Relaxed crystal structures

Be4SiO3N2 (I-4m2), relaxed in r2SCAN:
{"group": "I-4m2", "cell": {"a": 2.782, "c": 19.265}, "sites": [["Si", "2a", 0, 0, 0], ["Be", "4e", 0, 0, 0.3931], ["Be", "4e", 0, 0, 0.2024], ["N", "4f", 0, 0.5, 0.0533], ["O", "4f", 0, 0.5, 0.6548], ["O", "2c", 0, 0.5, 0.25]]}

Be3SiO4 (C222), relaxed in r2SCAN:
{"group": "C222", "cell": {"a": 3.754, "b": 18.651, "c": 3.889}, "sites": [["Be", "2a", 0, 0, 0], ["Be", "2c", 0.5, 0, 0.5], ["Be", "4g", 0, 0.3982, 0], ["Be", "4h", 0, 0.1012, 0.5], ["Si", "4g", 0, 0.2101, 0], ["O", "8l", 0.2535, 0.0507, 0.2515], ["O", "8l", 0.228, 0.1516, 0.7583]]}

Be4SiO3N2 (Cmc21), relaxed in r2SCAN:
{"group": "Cmc2_1", "cell": {"a": 2.782, "b": 23.866, "c": 4.509}, "sites": [["Si", "4a", 0, 0.0353, 0], ["Be", "4a", 0, 0.4286, 0.0007], ["Be", "4a", 0, 0.6387, 0.0084], ["Be", "4a", 0, 0.8309, 0.0081], ["Be", "4a", 0, 0.2344, 0.008], ["N", "4a", 0, 0.0341, 0.3816], ["N", "4a", 0, 0.4293, 0.3808], ["O", "4a", 0, 0.6375, 0.3835], ["O", "4a", 0, 0.8303, 0.3845], ["O", "4a", 0, 0.2341, 0.3848]]}

Be4SiO3N2 (Cmc21), relaxed in r2SCAN:
{"group": "Cmc2_1", "cell": {"a": 2.778, "b": 23.839, "c": 4.574}, "sites": [["Si", "4a", 0, 0.0351, 0], ["Be", "4a", 0, 0.4288, 0.0001], ["Be", "4a", 0, 0.6389, 0.0077], ["Be", "4a", 0, 0.8327, 0.01], ["Be", "4a", 0, 0.2363, 0.8497], ["N", "4a", 0, 0.0343, 0.3785], ["N", "4a", 0, 0.4298, 0.379], ["O", "4a", 0, 0.638, 0.3802], ["O", "4a", 0, 0.8323, 0.3812], ["O", "4a", 0, 0.2364, 0.4796]]}
